Relaxed structures from a DFT study of a Si dangling bond (backed by two Ge and one O) near the interface of HfO2/SiO2 on Si0.75Ge0.25(001) strained to Si

They can include metastable forms and reference structures, such as a clean host or a free molecule. Learned potentials proposed many of the starting structures, and made any amorphous part.

A reaction's end (ClGe22H5Hf33O131Si100), relaxed in r2SCAN:
292
Lattice="10.8885 0 0 0 10.8885 0 1.0626 -0.3853 38.1647" pbc="T T T"
O 2.849 2.716 0.079
Si 4.032 3.835 0.242
O 8.582 7.821 0.181
Si 9.475 9.187 0.214
Si 1.575 1.732 0.327
Si 1.901 6.942 0.342
Si 3.906 9.361 0.258
Si 7.245 6.923 0.391
Si 7.501 1.823 0.513
Si 9.131 3.578 0.521
Ge 5.59 8.194 1.505
Ge 2.754 0.03 1.584
Si 8.48 -0.005 1.597
Si 5.652 2.742 1.635
Si 0.219 8.099 1.564
Si 3.038 5.443 1.672
Ge 0.052 2.729 1.771
Ge 8.24 5.339 1.801
Ge 6.976 9.586 2.944
Si 4.259 1.338 2.95
Ge 1.529 4.166 3.034
Si 9.764 6.753 2.995
Si 1.493 9.475 3.02
Si 4.338 6.813 3.053
Si 9.735 1.243 3.151
Si 6.873 4.035 3.186
Si 5.586 0.005 4.375
Ge 2.905 2.695 4.382
Si 8.327 2.659 4.438
Ge 8.353 8.134 4.351
Si 2.914 8.163 4.375
Si 0.169 5.474 4.457
Si 5.609 5.465 4.508
Si 0.216 10.812 4.483
Si 1.554 1.33 5.819
Si 6.95 1.326 5.763
Si 4.226 4.089 5.788
Si 9.707 4.055 5.792
Si 1.551 6.822 5.758
Si 7.005 6.803 5.832
Si 4.266 9.515 5.781
Si 9.696 9.491 5.782
Ge 5.588 2.697 7.141
Si 2.94 0.009 7.174
Ge 8.324 -0.03 7.156
Si 11.071 2.7 7.175
Si 8.38 5.442 7.173
Ge 2.876 5.452 7.176
Ge 11.044 8.121 7.165
Si 5.632 8.166 7.182
Si 9.708 1.341 8.539
Ge 6.972 4.092 8.546
Ge 1.541 9.537 8.548
Si 4.268 1.348 8.586
Si 1.516 4.076 8.562
Si 4.288 6.792 8.557
Si 9.7 6.771 8.598
Si 6.981 9.505 8.58
Si 5.664 0.007 9.94
Si 11.013 -0.026 9.92
Si 2.926 2.766 9.909
Ge 8.332 2.675 9.958
Si 5.608 5.441 9.953
Si 11.069 5.423 9.958
Ge 2.934 8.149 9.964
Si 8.341 8.154 9.952
Si 1.53 1.369 11.141
Si 9.676 4.088 11.294
Si 1.536 6.781 11.336
Si 6.962 6.801 11.297
Si 4.345 9.539 11.294
Si 6.976 1.319 11.405
Si 4.286 4.087 11.366
Si 9.673 9.517 11.362
Ge 2.934 0.082 12.52
Ge 11.034 2.635 12.553
Ge 8.31 5.449 12.706
Si 2.954 5.51 12.711
Si 11.075 8.157 12.692
Si 8.315 -0.048 12.806
Si 5.639 2.707 12.773
Ge 5.659 8.168 12.753
Ge 1.541 4.048 13.893
Si 1.622 9.572 13.89
Si 4.265 1.306 14.086
Si 9.747 1.295 14.076
Si 9.722 6.824 14.087
Si 6.961 4.077 14.175
Si 4.215 6.889 14.193
Ge 7.012 9.499 14.357
Si 2.622 2.481 15.24
Si 10.899 5.189 15.241
Si 0.526 0.156 15.314
Si 8.692 2.945 15.332
Si 3.237 8.746 15.365
Si 5.033 10.394 15.411
Si 5.818 5.739 15.457
Si 8.234 7.811 15.634
O 1.549 1.357 15.756
O 9.798 4.079 15.811
O 7.045 6.727 15.899
H 0.782 5.799 16.344
O 3.057 3.287 16.582
O 8.163 2.172 16.674
O 11.17 10.228 16.723
H 5.272 -0.063 16.819
O 2.457 8.63 16.839
O 5.09 5.399 16.878
O 8.883 8.056 17.129
Si 1.259 9.345 17.694
O 6.473 3.553 18.049
Si 2.588 3.362 18.127
Si 7.85 2.708 18.168
O 1.063 3.956 18.239
O 10.02 5.89 18.165
Si 5.303 4.645 18.282
Si 9.772 7.479 18.367
O 11.204 8.231 18.392
O 2.68 1.881 18.745
O 9.222 3.448 18.664
O 3.82 4.2 18.803
Si 10.498 4.472 18.812
O 1.945 10.247 18.851
O 7.429 1.5 19.132
O 5.936 5.575 19.451
Si 2.058 0.743 19.689
O 8.991 7.723 19.797
O 0.56 1.273 20.053
O 6.66 10.068 20.146
Si 7.524 0.544 20.416
O 10.728 4.725 20.383
O 9.121 0.256 20.594
O 2.921 0.562 21.04
Si 6.386 5.188 20.961
Si 10.381 1.03 21.215
O 7.831 4.532 21.231
Si 9.195 7.987 21.388
Hf 5.998 8.797 21.477
O 5.286 4.154 21.595
O 6.384 6.66 21.668
O 10.368 8.95 21.737
O 7.074 1.208 21.811
O 3.252 5.755 21.82
Hf 9.714 4.46 21.988
O 4.144 8.23 22.035
O 10.024 2.414 22.06
O 9.325 6.578 22.245
O 7.858 8.569 22.219
O 2.855 3.138 22.324
Si 3.89 4.363 22.349
O 1.547 7.693 22.309
O 11.031 0.275 22.498
Si 3.012 7.183 22.526
O 5.389 10.277 22.739
Hf 3.149 1.03 22.946
O 11.291 4.811 23.301
Hf 0.69 9.232 23.28
Hf 7.582 6.636 23.492
O 2.581 9.952 23.45
Hf 6.579 0.846 23.699
O 4.905 1.957 23.743
O 1.588 1.81 23.886
O 3.841 4.599 24.006
O 6.47 5.006 23.977
Hf 10.433 1.536 24.117
O 8.859 4.862 24.111
O 8.408 1.981 24.167
O 3.346 7.207 24.201
O 5.878 7.616 24.194
Hf 1.845 3.825 24.325
Hf 4.436 9.193 24.286
O 11.459 7.829 24.816
Hf 10.429 6.032 24.887
O 8.729 7.454 24.944
O 10.636 10.599 24.895
Hf 5.04 5.923 25.138
O 6.218 10.145 25.056
O 3.716 0.336 25.214
Hf 7.502 3.606 25.171
O 11.001 3.072 25.413
O 1.38 5.48 25.618
O 6.582 1.671 25.707
Hf 4.543 2.198 25.877
O 2.718 3.008 26.05
O 5.587 4.012 26.092
Hf 2.153 7.319 26.161
O 3.715 8.771 26.187
O 6.7 6.273 26.479
O 3.759 6.029 26.658
O 8.6 9.773 26.68
O 9.792 5.998 26.763
Hf 6.814 -0.246 26.922
Hf 8.298 7.59 26.94
Hf 10.521 10.418 26.947
O 1.458 0.775 27.006
O 1.283 9.123 27.023
O 7.999 3.76 27.062
Hf 3.022 10.473 27.061
O 9.927 1.452 27.188
Hf 0.943 2.716 27.308
O 4.696 0.889 27.51
O 6.498 8.816 27.725
Hf 6.514 4.92 28.051
O 1.939 6.903 28.219
O 9.979 7.954 28.168
O 7.271 1.134 28.352
O 10.396 3.916 28.352
Hf 8.882 2.499 28.529
O 2.249 3.798 28.462
O 4.909 3.671 28.621
Hf 3.384 5.482 28.639
O 8.029 6.179 28.703
Hf 9.964 5.862 28.9
O 5.23 6.394 29.003
O 2.782 9.711 29.022
O 10.627 10.339 29.035
Hf 0.842 8.518 29.13
Hf 5.604 1.88 29.365
O 0.939 1.869 29.498
O 7.308 3.474 29.558
Hf 5.773 8.331 29.562
O 5.413 10.482 29.821
O 3.737 1.502 30.052
Hf 2.374 2.978 30.337
O 11.072 6.951 30.268
O 9.29 1.89 30.427
O 2.902 5.137 30.521
O 7.394 8.224 30.538
Hf 10.916 0.5 30.739
Hf 3.607 10.354 30.682
O 9.548 4.683 30.87
O 0.944 9.371 31.042
O 4.413 8.472 31.066
O 5.866 2.511 31.399
Hf 7.942 3.255 31.542
O 1.964 0.857 31.758
O 1.068 3.697 31.78
Si 10.595 4.517 32.08
Si 7.726 8.418 32.106
O 3.512 3.397 32.186
O 7.085 4.944 32.207
Hf 11.181 7.881 32.294
O 9.899 0.107 32.436
O 2.402 7.234 32.435
O 9.188 7.856 32.367
O 7.482 9.963 32.498
Hf 2.529 5.2 32.593
Si 4.835 2.629 32.663
O 7.823 1.723 32.79
O 11.253 5.822 32.756
O 6.519 7.603 32.924
O 3.236 9.854 32.876
Si 8.43 0.266 33.083
O 4.269 1.152 33.06
O 4.733 5.963 33.071
Si 2.764 0.493 33.152
O 9.778 3.599 33.179
Si 6.382 5.946 33.227
Hf 4.057 7.965 33.161
O 5.401 3.4 33.987
O 11.212 8.722 34.095
O 1.921 0.795 34.458
O 2.461 5.133 34.556
O 7.197 5.83 34.64
O 8.294 0.117 34.718
Si 10.016 3.473 34.838
O 3.413 7.535 34.996
O 11.521 2.907 35.202
O 8.806 2.582 35.386
O 9.69 4.961 35.359
O 9.247 7.493 35.394
O 3.482 2.556 35.483
Si 5.097 2.857 35.515
Si 10.789 8.103 35.514
O 6.217 1.665 35.578
Si 1.957 1.971 35.583
Si 8.503 6.052 35.59
Si 2.431 6.366 35.599
Si 7.809 1.339 35.664
O 11.804 6.895 35.821
H 8.259 8.805 36.431
Cl 5.222 9.899 36.574
O 5.417 3.805 36.805
O 10.858 9.134 36.791
O 1.838 1.274 37.039
O 2.774 5.779 37.081
O 7.903 5.937 37.09
O 8.084 0.901 37.19
H 7.84 10.072 37.187
O 8.002 9.126 37.305
H 10.648 3.645 37.356
O 3.916 7.805 38.063

A reaction's end (ClGe22H5Hf33O131Si100), relaxed in r2SCAN:
292
Lattice="10.8885 0 0 0 10.8885 0 1.0626 -0.3853 38.1647" pbc="T T T"
O 2.826 2.773 0.076
O 8.249 8.154 0.101
Si 4.013 3.882 0.238
Si 9.421 9.28 0.205
Si 1.578 1.757 0.337
Si 1.853 7.033 0.343
Si 3.905 9.368 0.303
Si 7.199 6.945 0.358
Si 7.496 1.839 0.505
Si 9.123 3.608 0.512
Ge 5.526 8.146 1.534
Ge 2.776 0.08 1.595
Si 8.465 0.06 1.644
Si 5.641 2.784 1.609
Si 3.014 5.514 1.65
Si 0.133 8.126 1.551
Ge 10.927 2.757 1.767
Ge 8.265 5.407 1.773
Ge 6.936 9.599 2.925
Si 4.256 1.397 2.958
Ge 1.512 4.214 3.013
Si 9.732 6.8 3.024
Si 1.453 9.521 2.988
Si 6.868 4.096 3.147
Si 4.293 6.822 3.095
Si 9.728 1.297 3.178
Si 5.569 0.039 4.368
Ge 2.888 2.749 4.377
Si 8.305 2.717 4.432
Si 2.867 8.207 4.37
Ge 8.315 8.18 4.362
Si 0.205 -0.041 4.487
Si 0.157 5.51 4.455
Si 5.598 5.485 4.514
Si 1.543 1.372 5.814
Si 6.935 1.364 5.753
Si 4.213 4.119 5.797
Si 9.689 4.098 5.792
Si 6.982 6.837 5.839
Si 1.529 6.858 5.763
Si 9.679 9.528 5.782
Si 4.239 9.555 5.771
Ge 5.571 2.721 7.143
Si 2.923 0.048 7.173
Ge 8.309 0.012 7.152
Si 11.054 2.736 7.171
Ge 2.863 5.49 7.177
Si 8.363 5.479 7.178
Si 5.604 8.202 7.178
Ge 11.02 8.154 7.169
Si 9.694 1.376 8.538
Ge 6.956 4.122 8.546
Ge 1.523 9.571 8.546
Si 4.253 1.377 8.591
Si 1.501 4.109 8.559
Si 4.271 6.827 8.56
Si 9.682 6.804 8.604
Si 6.963 9.54 8.572
Si 5.649 0.034 9.943
Si 10.996 0.006 9.919
Si 2.909 2.798 9.908
Ge 8.317 2.707 9.959
Si 5.592 5.472 9.952
Si 11.054 5.453 9.958
Ge 2.916 8.182 9.965
Si 8.32 8.188 9.95
Si 1.515 1.399 11.14
Si 9.663 4.117 11.296
Si 1.521 6.81 11.338
Si 6.947 6.831 11.297
Si 4.332 9.566 11.297
Si 6.963 1.347 11.406
Si 4.271 4.117 11.366
Si 9.656 9.547 11.361
Ge 2.919 0.11 12.518
Ge 11.021 2.662 12.555
Si 2.939 5.536 12.712
Ge 8.296 5.478 12.705
Si 11.057 8.185 12.692
Si 8.3 -0.02 12.808
Si 5.623 2.735 12.771
Ge 5.645 8.193 12.757
Ge 1.529 4.072 13.896
Si 1.61 9.597 13.887
Si 4.252 1.33 14.084
Si 9.736 1.319 14.076
Si 9.709 6.85 14.088
Si 6.95 4.101 14.173
Si 4.203 6.908 14.196
Ge 7 9.524 14.361
Si 2.61 2.503 15.242
Si 10.885 5.213 15.242
Si 0.514 0.178 15.315
Si 8.68 2.967 15.332
Si 3.225 8.767 15.361
Si 5.019 10.417 15.41
Si 5.808 5.757 15.46
Si 8.222 7.832 15.639
O 1.535 1.379 15.758
O 9.783 4.103 15.811
O 7.03 6.752 15.899
H 0.767 5.824 16.346
O 3.053 3.301 16.584
O 8.151 2.189 16.67
O 11.159 10.246 16.722
H 5.253 -0.038 16.818
O 2.442 8.642 16.831
O 5.092 5.404 16.884
O 8.873 8.065 17.135
Si 1.248 9.359 17.69
Si 2.582 3.372 18.13
O 6.46 3.546 18.063
Si 7.844 2.711 18.171
O 1.055 3.964 18.235
O 10.015 5.899 18.171
Si 5.299 4.649 18.288
Si 9.765 7.488 18.371
O 11.194 8.245 18.391
O 2.677 1.892 18.747
O 9.216 3.456 18.661
O 3.812 4.212 18.807
Si 10.492 4.479 18.813
O 1.943 10.256 18.844
O 7.44 1.493 19.13
O 5.938 5.575 19.456
Si 2.059 0.748 19.688
O 8.987 7.727 19.803
O 0.562 1.274 20.058
O 6.666 10.061 20.146
Si 7.529 0.538 20.416
O 10.727 4.722 20.384
O 9.125 0.248 20.6
O 2.926 0.557 21.035
Si 6.392 5.181 20.964
Si 10.386 1.023 21.221
O 7.836 4.522 21.23
Si 9.197 7.981 21.395
Hf 6.005 8.787 21.476
O 5.293 4.144 21.595
O 6.393 6.65 21.674
O 10.374 8.939 21.745
O 7.076 1.202 21.81
O 3.258 5.742 21.823
Hf 9.719 4.451 21.992
O 4.154 8.216 22.043
O 10.03 2.406 22.068
O 9.327 6.569 22.246
O 7.861 8.564 22.227
O 2.862 3.125 22.325
O 1.555 7.681 22.312
Si 3.897 4.351 22.35
O 11.038 0.265 22.5
Si 3.019 7.169 22.53
O 5.394 10.266 22.739
Hf 3.158 1.016 22.944
O 11.3 4.798 23.304
Hf 0.699 9.22 23.284
O 2.59 9.941 23.45
Hf 7.588 6.623 23.498
Hf 6.587 0.832 23.699
O 4.911 1.942 23.747
O 1.599 1.794 23.889
O 3.848 4.585 24.008
O 6.477 4.991 23.977
Hf 10.443 1.522 24.124
O 8.867 4.848 24.112
O 8.417 1.962 24.169
O 3.353 7.192 24.206
O 5.885 7.6 24.203
Hf 1.854 3.81 24.328
Hf 4.444 9.178 24.288
O 11.471 7.814 24.82
Hf 10.44 6.017 24.889
O 8.741 7.438 24.948
O 10.651 10.583 24.897
Hf 5.048 5.905 25.143
O 6.231 10.127 25.053
O 3.728 0.314 25.221
Hf 7.51 3.59 25.17
O 11.013 3.056 25.417
O 1.39 5.464 25.621
O 6.589 1.653 25.707
Hf 4.552 2.178 25.881
O 2.728 2.993 26.055
O 5.596 3.993 26.091
Hf 2.165 7.299 26.166
O 3.728 8.751 26.191
O 6.712 6.252 26.48
O 3.769 6.007 26.666
O 8.615 9.753 26.679
O 9.804 5.979 26.765
Hf 6.829 -0.268 26.918
Hf 8.311 7.569 26.943
O 1.473 0.755 27.012
O 1.296 9.101 27.029
Hf 10.535 10.397 26.95
O 8.01 3.741 27.059
Hf 3.035 10.452 27.068
O 9.943 1.431 27.186
Hf 0.958 2.697 27.313
O 4.707 0.868 27.514
O 6.516 8.792 27.724
Hf 6.524 4.897 28.05
O 1.952 6.882 28.226
O 9.988 7.933 28.174
O 7.284 1.109 28.349
O 10.408 3.894 28.351
Hf 8.894 2.477 28.525
O 2.259 3.78 28.474
O 4.918 3.647 28.619
Hf 3.393 5.462 28.65
O 8.039 6.156 28.704
Hf 9.974 5.839 28.904
O 5.241 6.37 29.004
O 2.796 9.685 29.028
O 10.64 10.318 29.037
Hf 0.851 8.495 29.136
Hf 5.616 1.858 29.36
O 0.956 1.848 29.505
O 7.316 3.446 29.55
Hf 5.793 8.304 29.561
O 5.428 10.45 29.821
O 3.75 1.474 30.056
Hf 2.39 2.952 30.346
O 11.085 6.925 30.27
O 9.305 1.868 30.419
O 2.928 5.109 30.54
O 7.404 8.187 30.547
Hf 10.927 0.477 30.742
Hf 3.626 10.329 30.684
O 9.558 4.659 30.866
O 0.952 9.344 31.046
O 4.436 8.438 31.072
O 5.868 2.484 31.389
Hf 7.95 3.228 31.536
O 1.978 0.827 31.767
O 1.081 3.672 31.785
Si 10.602 4.489 32.078
Si 7.74 8.385 32.116
O 3.52 3.364 32.217
O 7.063 4.918 32.155
Hf 11.192 7.857 32.302
O 9.901 0.085 32.427
O 2.425 7.196 32.44
O 9.205 7.826 32.362
O 7.489 9.93 32.496
Hf 2.53 5.164 32.612
Si 4.852 2.59 32.665
O 7.819 1.693 32.77
O 11.262 5.795 32.751
O 6.543 7.561 32.94
O 3.254 9.814 32.869
Si 8.432 0.241 33.08
O 4.29 1.108 33.051
O 4.76 5.927 33.135
Hf 4.088 7.927 33.14
Si 2.784 0.451 33.154
O 9.785 3.558 33.167
Si 6.419 5.901 33.233
O 5.441 3.339 33.991
O 11.208 8.719 34.092
O 1.96 0.738 34.474
O 2.416 5.165 34.58
O 7.314 5.705 34.584
O 8.306 0.093 34.706
Si 10.045 3.43 34.829
O 3.399 7.56 35.005
O 11.554 2.857 35.177
O 9.783 4.932 35.333
O 8.835 2.547 35.392
O 9.249 7.468 35.382
O 3.514 2.518 35.48
Si 5.13 2.819 35.523
Si 10.74 8.147 35.52
Si 1.984 1.931 35.58
Si 8.574 6.008 35.573
Si 2.385 6.409 35.606
Si 7.861 1.282 35.705
O 6.264 1.655 35.659
O 11.786 6.969 35.887
H 4.849 7.147 36.144
H 5.638 5.873 36.502
O 5.679 6.837 36.533
Cl 5.607 9.827 36.7
O 5.405 3.835 36.785
O 10.794 9.209 36.778
O 1.857 1.258 37.046
O 2.791 5.848 37.085
O 8.046 5.801 37.094
O 8.192 0.823 37.203
H 10.662 3.658 37.347
O 3.717 8.016 38.097

A reaction's end (ClGe22H5Hf33O131Si100), relaxed in r2SCAN:
292
Lattice="10.8885 0 0 0 10.8885 0 1.0626 -0.3853 38.1647" pbc="T T T"
O 2.819 2.738 0.099
O 8.273 8.131 0.145
Si 4.024 3.836 0.238
Si 9.453 9.252 0.221
Si 1.566 1.727 0.344
Si 1.981 7.05 0.31
Si 7.172 6.971 0.423
Si 4.026 9.373 0.421
Si 7.502 1.796 0.535
Si 9.125 3.567 0.535
Si 0.222 8.124 1.524
Ge 2.76 0.042 1.615
Si 5.647 2.745 1.626
Si 8.492 0.026 1.667
Si 3.045 5.485 1.653
Ge 5.558 8.129 1.7
Ge 0.05 2.734 1.792
Ge 8.271 5.384 1.762
Si 4.263 1.357 2.971
Ge 1.539 4.191 3.021
Si 9.784 6.776 2.987
Si 1.47 9.499 3.026
Ge 6.996 9.587 3.002
Si 9.746 1.27 3.202
Si 6.884 4.069 3.154
Si 4.304 6.757 3.158
Si 5.589 0.021 4.399
Ge 2.912 2.723 4.39
Si 8.321 2.695 4.446
Ge 8.383 8.145 4.381
Si 2.885 8.173 4.401
Si 0.179 5.488 4.455
Si 0.221 10.824 4.518
Si 5.624 5.435 4.555
Si 1.566 1.352 5.831
Si 6.951 1.35 5.777
Si 4.233 4.08 5.828
Si 9.71 4.077 5.799
Si 1.539 6.832 5.785
Si 7.018 6.809 5.847
Si 4.261 9.528 5.793
Si 9.709 9.501 5.817
Si 2.944 0.025 7.19
Ge 8.326 -0.011 7.168
Ge 5.591 2.694 7.177
Si 11.074 2.717 7.183
Ge 2.88 5.465 7.192
Si 8.388 5.455 7.194
Ge 11.046 8.129 7.201
Si 5.635 8.176 7.189
Si 9.713 1.356 8.55
Si 4.271 1.349 8.615
Si 1.518 4.088 8.575
Ge 6.978 4.103 8.564
Si 4.294 6.804 8.57
Si 9.7 6.78 8.626
Si 6.982 9.518 8.589
Ge 1.548 9.55 8.566
Si 11.016 -0.013 9.932
Si 2.927 2.777 9.924
Si 5.668 0.01 9.962
Ge 8.338 2.686 9.973
Si 11.074 5.432 9.976
Si 5.612 5.453 9.966
Ge 2.942 8.161 9.979
Si 8.339 8.168 9.966
Si 1.532 1.38 11.155
Si 9.68 4.098 11.309
Si 1.542 6.792 11.349
Si 6.964 6.815 11.311
Si 4.351 9.546 11.314
Si 6.982 1.328 11.419
Si 4.289 4.098 11.379
Si 9.675 9.53 11.374
Ge 2.937 0.092 12.533
Ge 11.037 2.644 12.567
Si 2.958 5.519 12.724
Ge 8.314 5.462 12.715
Si 11.078 8.168 12.703
Si 8.318 -0.038 12.821
Si 5.642 2.717 12.784
Ge 5.662 8.176 12.772
Ge 1.545 4.057 13.903
Si 1.625 9.582 13.901
Si 4.269 1.315 14.098
Si 9.752 1.304 14.088
Si 9.726 6.835 14.097
Si 6.965 4.089 14.182
Si 4.217 6.895 14.207
Ge 7.015 9.509 14.372
Si 2.625 2.49 15.249
Si 0.529 0.166 15.326
Si 8.696 2.958 15.337
Si 10.904 5.2 15.25
Si 3.239 8.753 15.375
Si 5.035 10.402 15.425
Si 5.822 5.746 15.467
Si 8.236 7.82 15.644
O 1.553 1.366 15.77
O 9.802 4.09 15.82
O 7.048 6.735 15.91
H 0.787 5.81 16.354
O 3.062 3.3 16.588
O 8.161 2.185 16.675
O 11.172 10.234 16.733
H 5.272 -0.055 16.833
O 2.456 8.63 16.846
O 5.097 5.402 16.888
O 8.886 8.062 17.139
Si 1.26 9.348 17.701
Si 2.592 3.368 18.133
O 6.473 3.554 18.067
Si 7.853 2.711 18.172
O 1.065 3.959 18.246
O 10.023 5.893 18.17
Si 5.305 4.649 18.293
Si 9.774 7.482 18.374
O 11.205 8.235 18.403
O 2.691 1.884 18.742
O 9.225 3.451 18.67
O 3.821 4.207 18.813
Si 10.5 4.475 18.817
O 1.951 10.249 18.855
O 7.439 1.492 19.124
O 5.937 5.58 19.461
Si 2.066 0.748 19.686
O 8.988 7.72 19.803
O 0.568 1.284 20.046
O 6.675 10.06 20.138
Si 7.537 0.538 20.408
O 10.729 4.729 20.388
O 9.134 0.254 20.59
O 2.928 0.564 21.037
Si 6.387 5.186 20.969
Si 10.393 1.031 21.209
O 7.833 4.53 21.237
Si 9.195 7.984 21.392
Hf 6.004 8.794 21.468
O 5.29 4.149 21.602
O 6.386 6.656 21.679
O 10.367 8.949 21.737
O 7.084 1.205 21.8
O 3.257 5.749 21.821
Hf 9.716 4.46 21.992
O 4.154 8.224 22.046
O 10.03 2.412 22.059
O 7.858 8.568 22.224
O 2.85 3.136 22.325
O 9.325 6.577 22.251
O 1.554 7.691 22.3
Si 3.891 4.356 22.352
O 11.052 0.277 22.486
Si 3.017 7.176 22.525
O 5.396 10.274 22.725
Hf 3.146 1.026 22.945
O 11.291 4.812 23.305
Hf 0.694 9.226 23.273
O 2.584 9.947 23.446
Hf 7.583 6.634 23.5
Hf 6.581 0.849 23.685
O 4.905 1.957 23.729
O 1.59 1.807 23.893
O 3.843 4.591 24.011
O 6.474 5.002 23.987
Hf 10.433 1.539 24.107
O 8.86 4.86 24.116
O 8.408 1.985 24.162
O 3.348 7.195 24.2
O 5.882 7.608 24.208
Hf 1.843 3.823 24.329
Hf 4.444 9.187 24.275
O 11.459 7.819 24.809
Hf 10.429 6.025 24.898
O 10.618 10.593 24.87
O 8.727 7.446 24.959
O 6.23 10.145 25.036
Hf 5.041 5.916 25.147
O 3.726 0.332 25.201
Hf 7.502 3.604 25.178
O 10.996 3.071 25.411
O 1.38 5.474 25.625
O 6.581 1.671 25.698
Hf 4.541 2.201 25.861
O 2.716 3.006 26.055
O 5.585 4.006 26.098
Hf 2.164 7.313 26.153
O 3.715 8.772 26.17
O 6.697 6.272 26.503
O 3.769 6.021 26.668
O 8.597 9.749 26.692
O 9.779 5.985 26.774
Hf 6.82 -0.245 26.902
Hf 10.522 10.416 26.918
O 1.453 0.77 26.983
Hf 8.299 7.577 26.953
O 1.282 9.117 27.004
Hf 3.025 10.472 27.047
O 7.985 3.763 27.076
O 9.91 1.446 27.168
Hf 0.946 2.715 27.313
O 4.681 0.904 27.5
O 6.438 8.844 27.716
Hf 6.51 4.93 28.078
O 1.961 6.907 28.205
O 9.978 7.928 28.18
O 7.255 1.13 28.344
O 10.383 3.908 28.361
Hf 8.868 2.492 28.511
O 2.235 3.813 28.467
O 4.903 3.701 28.65
Hf 3.396 5.483 28.659
O 8.028 6.174 28.741
Hf 9.969 5.851 28.918
O 5.232 6.435 29.038
O 2.822 9.686 28.998
O 10.627 10.326 28.99
Hf 0.852 8.498 29.101
O 0.926 1.873 29.447
Hf 5.578 1.861 29.361
O 7.301 3.456 29.572
Hf 5.761 8.392 29.572
O 5.39 10.525 29.834
O 3.697 1.511 30.038
O 11.126 6.923 30.249
Hf 2.346 2.99 30.349
O 9.287 1.856 30.411
O 7.495 8.446 30.401
O 2.895 5.126 30.533
Hf 10.903 0.501 30.667
Hf 3.558 10.369 30.691
O 9.521 4.667 30.91
O 0.973 9.387 30.976
O 4.47 8.552 31.144
O 5.861 2.415 31.404
Hf 7.936 3.207 31.539
O 1.865 0.934 31.726
O 1.053 3.709 31.796
Si 7.848 8.295 31.952
Si 10.579 4.525 32.119
O 3.53 3.408 32.191
O 9.307 7.821 32.213
O 7.013 4.801 32.267
Hf 11.305 7.9 32.288
O 9.924 0 32.393
O 2.405 7.216 32.393
Si 4.805 2.553 32.65
Hf 2.526 5.208 32.617
O 7.544 9.835 32.636
O 6.676 7.444 32.67
O 7.85 1.639 32.767
O 11.245 5.832 32.775
O 2.964 9.823 32.79
O 4.165 1.077 32.955
Si 8.546 0.262 33.135
Si 2.633 0.479 33.114
O 9.771 3.595 33.222
Si 6.377 5.909 33.219
O 4.734 6.026 33.156
Hf 4.032 8.035 33.247
H 6.743 9.771 33.307
O 5.409 3.242 33.998
O 11.174 8.692 34.105
O 1.842 0.811 34.445
Cl 5.488 9.599 34.524
O 2.389 5.127 34.582
O 8.367 0.088 34.739
O 7.152 5.852 34.651
Si 9.983 3.472 34.888
O 3.227 7.568 34.994
O 11.497 2.914 35.252
O 8.783 2.545 35.403
O 9.61 4.946 35.416
O 9.177 7.501 35.385
O 3.483 2.48 35.492
Si 5.107 2.752 35.54
Si 10.705 8.103 35.527
Si 1.931 1.956 35.6
Si 8.444 6.072 35.619
Si 2.319 6.37 35.615
Si 7.845 1.265 35.744
O 6.241 1.569 35.68
O 11.687 6.869 35.887
H 6.234 9.384 36.67
O 5.413 3.756 36.793
O 10.799 9.166 36.784
O 1.827 1.25 37.055
O 2.769 5.847 37.09
O 7.83 5.984 37.12
O 8.214 0.79 37.222
H 10.666 3.604 37.369
O 5.859 9.835 37.434
O 4.033 7.886 37.999
